Relaxed structures from a DFT study of RhO(CH2CHCH2) adsorbed on Rh(111)

They can include metastable forms and reference structures, such as a clean host or a free molecule. Learned potentials proposed many of the starting structures, and made any amorphous part.

A slab (C3H5ORh65), relaxed in rev-vdW-DF2 with the first 32 atoms held:
74
Lattice="10.7803 0 0 -5.3901 9.336 0 0 0 25" pbc="T T F"
Rh 0 1.556 6
Rh 2.695 1.556 6
Rh 5.39 1.556 6
Rh 8.085 1.556 6
Rh -1.347 3.89 6
Rh 1.347 3.89 6
Rh 4.043 3.89 6
Rh 6.738 3.89 6
Rh -2.695 6.224 6
Rh 0 6.224 6
Rh 2.695 6.224 6
Rh 5.39 6.224 6
Rh -4.043 8.558 6
Rh -1.348 8.558 6
Rh 1.348 8.558 6
Rh 4.043 8.558 6
Rh 1.347 0.778 8.2
Rh 4.043 0.778 8.2
Rh 6.738 0.778 8.2
Rh 9.433 0.778 8.2
Rh 0 3.112 8.2
Rh 2.695 3.112 8.2
Rh 5.39 3.112 8.2
Rh 8.085 3.112 8.2
Rh -1.347 5.446 8.2
Rh 1.347 5.446 8.2
Rh 4.043 5.446 8.2
Rh 6.738 5.446 8.2
Rh -2.695 7.78 8.2
Rh 0 7.78 8.2
Rh 2.695 7.78 8.2
Rh 5.39 7.78 8.2
Rh 2.684 0.001 10.37
Rh 5.38 0.007 10.361
Rh 8.079 0.005 10.364
Rh -1.345 2.329 10.377
Rh 1.325 2.323 10.399
Rh 4.027 2.343 10.36
Rh 6.736 2.338 10.361
Rh -0.007 4.666 10.367
Rh 2.681 4.676 10.371
Rh 5.378 4.685 10.372
Rh 8.079 4.671 10.365
Rh -1.351 7.003 10.363
Rh 1.345 7.005 10.368
Rh 4.041 7.015 10.394
Rh 6.731 7.007 10.364
Rh 5.385 9.335 10.355
Rh 2.704 1.561 12.529
Rh 5.368 1.57 12.527
Rh 8.02 1.595 12.523
Rh -1.361 3.904 12.535
Rh 1.326 3.877 12.535
Rh 4.027 3.902 12.529
Rh 6.715 3.909 12.528
Rh -2.681 6.209 12.528
Rh -0.001 6.222 12.53
Rh 2.678 6.234 12.545
Rh -3.984 8.538 12.534
Rh -1.342 8.566 12.529
Rh 1.31 8.562 12.53
Rh -0.004 1.546 12.633
Rh 5.397 6.221 12.58
Rh 3.985 8.58 12.596
O 10.015 0.39 14.118
Rh 5.536 8.02 14.65
H 6.117 5.241 15.298
H -2.799 6.919 15.408
C 5.954 6.207 15.777
C -3.761 7.13 15.889
H -3.299 9.224 16.27
C -4.054 8.441 16.36
H 5.114 6.244 16.482
H -4.797 8.586 17.153

A slab (C3H5ORh65), relaxed in rev-vdW-DF2 with the first 32 atoms held:
74
Lattice="10.7803 0 0 -5.3901 9.336 0 0 0 25" pbc="T T F"
Rh 0 1.556 6
Rh 2.695 1.556 6
Rh 5.39 1.556 6
Rh 8.085 1.556 6
Rh -1.347 3.89 6
Rh 1.347 3.89 6
Rh 4.043 3.89 6
Rh 6.738 3.89 6
Rh -2.695 6.224 6
Rh 0 6.224 6
Rh 2.695 6.224 6
Rh 5.39 6.224 6
Rh -4.043 8.558 6
Rh -1.348 8.558 6
Rh 1.348 8.558 6
Rh 4.043 8.558 6
Rh 1.347 0.778 8.2
Rh 4.043 0.778 8.2
Rh 6.738 0.778 8.2
Rh 9.433 0.778 8.2
Rh 0 3.112 8.2
Rh 2.695 3.112 8.2
Rh 5.39 3.112 8.2
Rh 8.085 3.112 8.2
Rh -1.347 5.446 8.2
Rh 1.347 5.446 8.2
Rh 4.043 5.446 8.2
Rh 6.738 5.446 8.2
Rh -2.695 7.78 8.2
Rh 0 7.78 8.2
Rh 2.695 7.78 8.2
Rh 5.39 7.78 8.2
Rh 2.693 0.004 10.354
Rh 1.351 2.33 10.37
Rh 4.036 2.332 10.368
Rh 6.726 2.323 10.37
Rh 9.43 2.323 10.361
Rh -0.006 4.665 10.361
Rh 2.692 4.672 10.363
Rh 5.385 4.67 10.363
Rh 8.078 4.671 10.367
Rh -4.044 7.014 10.379
Rh -1.352 7.001 10.362
Rh 1.342 7.005 10.367
Rh 4.042 7.003 10.366
Rh -5.375 9.327 10.392
Rh -0.013 9.334 10.389
Rh 2.69 9.331 10.374
Rh 8.076 1.549 12.532
Rh -0.021 1.57 12.53
Rh 2.669 1.621 12.538
Rh -1.357 3.876 12.527
Rh 1.332 3.902 12.528
Rh 4.042 3.916 12.529
Rh 6.726 3.872 12.525
Rh -2.698 6.169 12.525
Rh 0.01 6.201 12.53
Rh 2.692 6.231 12.534
Rh 5.375 6.216 12.536
Rh 1.346 8.548 12.547
Rh 4.058 8.554 12.537
Rh 5.388 1.564 12.576
Rh -1.332 8.515 12.597
Rh -4.044 8.572 12.641
O -2.659 8.471 14.11
Rh 3.742 0.793 14.649
H 5.829 2.712 15.298
H 3.432 3.445 15.44
C 5.089 2.069 15.778
C 3.751 2.508 15.908
H 1.722 1.819 16.301
C 2.783 1.576 16.379
H 5.498 1.324 16.472
H 3.05 0.853 17.159

A slab (C3H5ORh65), relaxed in rev-vdW-DF2 with the first 32 atoms held:
74
Lattice="10.7803 0 0 -5.3901 9.336 0 0 0 25" pbc="T T F"
Rh 0 1.556 6
Rh 2.695 1.556 6
Rh 5.39 1.556 6
Rh 8.085 1.556 6
Rh -1.347 3.89 6
Rh 1.347 3.89 6
Rh 4.043 3.89 6
Rh 6.738 3.89 6
Rh -2.695 6.224 6
Rh 0 6.224 6
Rh 2.695 6.224 6
Rh 5.39 6.224 6
Rh -4.043 8.558 6
Rh -1.348 8.558 6
Rh 1.348 8.558 6
Rh 4.043 8.558 6
Rh 1.347 0.778 8.2
Rh 4.043 0.778 8.2
Rh 6.738 0.778 8.2
Rh 9.433 0.778 8.2
Rh 0 3.112 8.2
Rh 2.695 3.112 8.2
Rh 5.39 3.112 8.2
Rh 8.085 3.112 8.2
Rh -1.347 5.446 8.2
Rh 1.347 5.446 8.2
Rh 4.043 5.446 8.2
Rh 6.738 5.446 8.2
Rh -2.695 7.78 8.2
Rh 0 7.78 8.2
Rh 2.695 7.78 8.2
Rh 5.39 7.78 8.2
Rh -1.353 7.005 10.342
Rh 6.722 7.011 10.345
Rh 8.079 0.006 10.366
Rh -1.352 2.346 10.381
Rh 1.343 2.337 10.366
Rh 4.035 2.334 10.366
Rh 6.73 2.335 10.366
Rh -2.702 4.681 10.388
Rh -0.008 4.678 10.374
Rh 2.688 4.671 10.364
Rh 5.383 4.669 10.366
Rh 1.336 7.005 10.373
Rh 4.033 7.007 10.361
Rh -5.377 9.332 10.394
Rh -2.695 9.333 10.368
Rh -0.022 9.33 10.39
Rh 5.377 1.548 12.533
Rh -0.01 1.564 12.539
Rh 2.678 1.598 12.533
Rh 8.08 1.563 12.537
Rh 1.348 3.88 12.529
Rh 4.041 3.884 12.532
Rh 6.717 3.883 12.537
Rh -2.755 6.194 12.535
Rh 0.055 6.209 12.549
Rh 2.691 6.234 12.532
Rh 5.332 6.211 12.525
Rh 1.347 8.568 12.53
Rh 4.034 8.565 12.534
Rh -1.364 3.918 12.584
Rh -4.067 8.561 12.605
Rh -1.341 8.57 12.604
O -2.597 7.665 13.927
Rh -1.296 6.04 14.659
H -0.035 3.592 15.36
H 1.281 5.723 15.618
C -0.495 4.459 15.84
C 0.267 5.645 16.021
C -0.438 6.802 16.446
H 0.046 7.78 16.395
H -1.33 4.229 16.512
H -1.257 6.714 17.169

A slab (C3H5ORh65), relaxed in rev-vdW-DF2 with the first 32 atoms held:
74
Lattice="10.7803 0 0 -5.3901 9.336 0 0 0 25" pbc="T T F"
Rh 0 1.556 6
Rh 2.695 1.556 6
Rh 5.39 1.556 6
Rh 8.085 1.556 6
Rh -1.347 3.89 6
Rh 1.347 3.89 6
Rh 4.043 3.89 6
Rh 6.738 3.89 6
Rh -2.695 6.224 6
Rh 0 6.224 6
Rh 2.695 6.224 6
Rh 5.39 6.224 6
Rh -4.043 8.558 6
Rh -1.348 8.558 6
Rh 1.348 8.558 6
Rh 4.043 8.558 6
Rh 1.347 0.778 8.2
Rh 4.043 0.778 8.2
Rh 6.738 0.778 8.2
Rh 9.433 0.778 8.2
Rh 0 3.112 8.2
Rh 2.695 3.112 8.2
Rh 5.39 3.112 8.2
Rh 8.085 3.112 8.2
Rh -1.347 5.446 8.2
Rh 1.347 5.446 8.2
Rh 4.043 5.446 8.2
Rh 6.738 5.446 8.2
Rh -2.695 7.78 8.2
Rh 0 7.78 8.2
Rh 2.695 7.78 8.2
Rh 5.39 7.78 8.2
Rh 2.69 0.003 10.363
Rh 5.394 0.015 10.37
Rh 8.087 0.007 10.374
Rh 10.779 0 10.366
Rh 1.343 2.334 10.363
Rh 4.04 2.341 10.368
Rh 6.732 2.346 10.389
Rh 9.428 2.338 10.367
Rh -2.697 4.673 10.362
Rh 0 4.675 10.361
Rh 2.701 4.667 10.37
Rh 5.386 4.668 10.355
Rh -1.354 7.007 10.366
Rh 1.356 7.01 10.361
Rh 4.058 6.993 10.392
Rh 6.726 6.997 10.379
Rh 2.672 1.543 12.529
Rh -0.008 1.555 12.534
Rh 8.093 1.563 12.547
Rh -1.323 3.893 12.53
Rh 1.329 3.897 12.528
Rh 3.974 3.879 12.538
Rh 0.007 6.239 12.527
Rh 2.673 6.235 12.53
Rh -2.649 6.254 12.525
Rh 4.054 8.546 12.537
Rh -4.044 8.574 12.536
Rh -1.338 8.576 12.524
Rh 1.349 8.569 12.532
Rh 5.382 1.553 12.575
Rh 6.783 3.899 12.597
Rh 5.376 6.217 12.642
O 6.15 5.065 14.112
Rh 5.229 3.357 14.65
H 4.657 0.58 15.294
H 2.792 2.256 15.431
C 4.824 1.545 15.775
C 3.758 2.466 15.902
H 3.3 4.559 16.295
C 4.056 3.775 16.375
H 5.671 1.579 16.471
H 4.809 3.918 17.158

A slab (C3H5ORh65), relaxed in rev-vdW-DF2 with the first 32 atoms held:
74
Lattice="10.7803 0 0 -5.3901 9.336 0 0 0 25" pbc="T T F"
Rh 0 1.556 6
Rh 2.695 1.556 6
Rh 5.39 1.556 6
Rh 8.085 1.556 6
Rh -1.347 3.89 6
Rh 1.347 3.89 6
Rh 4.043 3.89 6
Rh 6.738 3.89 6
Rh -2.695 6.224 6
Rh 0 6.224 6
Rh 2.695 6.224 6
Rh 5.39 6.224 6
Rh -4.043 8.558 6
Rh -1.348 8.558 6
Rh 1.348 8.558 6
Rh 4.043 8.558 6
Rh 1.347 0.778 8.2
Rh 4.043 0.778 8.2
Rh 6.738 0.778 8.2
Rh 9.433 0.778 8.2
Rh 0 3.112 8.2
Rh 2.695 3.112 8.2
Rh 5.39 3.112 8.2
Rh 8.085 3.112 8.2
Rh -1.347 5.446 8.2
Rh 1.347 5.446 8.2
Rh 4.043 5.446 8.2
Rh 6.738 5.446 8.2
Rh -2.695 7.78 8.2
Rh 0 7.78 8.2
Rh 2.695 7.78 8.2
Rh 5.39 7.78 8.2
Rh -0.008 0.027 10.385
Rh 8.078 0.002 10.371
Rh 1.329 2.326 10.372
Rh 4.04 2.329 10.364
Rh 6.749 2.32 10.389
Rh 9.423 2.328 10.395
Rh -0.009 4.666 10.365
Rh 2.687 4.663 10.359
Rh 5.389 4.664 10.359
Rh 8.083 4.658 10.358
Rh -4.042 7.008 10.359
Rh -1.335 6.985 10.393
Rh 1.32 6.986 10.396
Rh 4.029 7.017 10.366
Rh -2.702 9.333 10.362
Rh -0.002 9.332 10.357
Rh 2.7 1.531 12.532
Rh 5.362 1.548 12.525
Rh -1.42 3.901 12.517
Rh 1.409 3.866 12.5
Rh 4.051 3.89 12.523
Rh 6.711 3.903 12.523
Rh -2.733 6.226 12.521
Rh 2.712 6.208 12.523
Rh 5.381 6.227 12.522
Rh 4.034 8.532 12.517
Rh -4.045 8.556 12.532
Rh -1.362 8.56 12.532
Rh 1.317 8.552 12.517
Rh 8.05 1.534 12.73
Rh 0.012 1.592 12.75
Rh -0.008 6.23 12.696
O 0.124 5.536 14.465
Rh -0.028 3.69 14.608
C 8.896 0.898 14.72
C -0.484 1.342 14.775
C 7.771 1.759 14.839
H 3.338 9.156 14.869
H 0.214 0.569 15.128
H 7.943 2.804 15.123
H 6.816 1.338 15.163
H -0.368 2.188 15.571
